Relaxed crystal structures

CuPdF6 (P-1), relaxed in r2SCAN:
{"group": "P-1", "cell": {"a": 4.878, "b": 4.962, "c": 5.34, "alpha": 61.55, "beta": 87.82, "gamma": 60.17}, "sites": [["Cu", "1a", 0, 0, 0], ["Pd", "1f", 0.5, 0, 0.5], ["F", "2i", 0.1156, 0.1413, 0.2544], ["F", "2i", 0.2478, 0.1465, 0.7521], ["F", "2i", 0.4006, 0.491, 0.253]]}

Tl3CuF6 (C2/m), relaxed in r2SCAN:
{"group": "C2/m", "cell": {"a": 10.481, "b": 5.993, "c": 6.517, "beta": 122.78}, "sites": [["Tl", "2a", 0, 0, 0], ["Tl", "4i", 0.2373, 0, 0.7249], ["Cu", "2d", 0, 0.5, 0.5], ["F", "4i", 0.2907, 0, 0.2409], ["F", "8j", 0.0428, 0.2722, 0.339]]}

BiCuF6 (P21/c), relaxed in r2SCAN:
{"group": "P2_1/n", "cell": {"a": 5.429, "b": 5.7, "c": 7.872, "beta": 90.37}, "sites": [["Cu", "2a", 0, 0, 0], ["Bi", "2d", 0, 0, 0.5], ["F", "4e", 0.114, 0.026, 0.2275], ["F", "4e", 0.7155, 0.1746, 0.0566], ["F", "4e", 0.1654, 0.2823, 0.9449]]}

BiCuF6 (P42/m), relaxed in r2SCAN:
{"group": "P4_2/m", "cell": {"a": 4.814, "c": 8.469}, "sites": [["Cu", "2a", 0, 0, 0], ["Bi", "2f", 0.5, 0.5, 0.25], ["F", "4j", 0.3097, 0.2561, 0], ["F", "8k", 0.8275, 0.2314, 0.1506]]}

BiCuF6 (P1), relaxed in r2SCAN:
{"group": "P1", "cell": {"a": 4.82, "b": 4.6, "c": 4.739, "alpha": 95.02, "beta": 103.66, "gamma": 99.39}, "sites": [["Cu", "1a", 0, 0, 0], ["Bi", "1a", 0.5902, 0.4449, 0.4193], ["F", "1a", 0.9395, 0.2325, 0.3331], ["F", "1a", 0.0201, 0.7577, 0.6689], ["F", "1a", 0.3428, 0.9313, 0.2559], ["F", "1a", 0.6777, 0.1126, 0.7621], ["F", "1a", 0.2528, 0.3356, 0.9577], ["F", "1a", 0.7526, 0.6663, 0.0686]]}
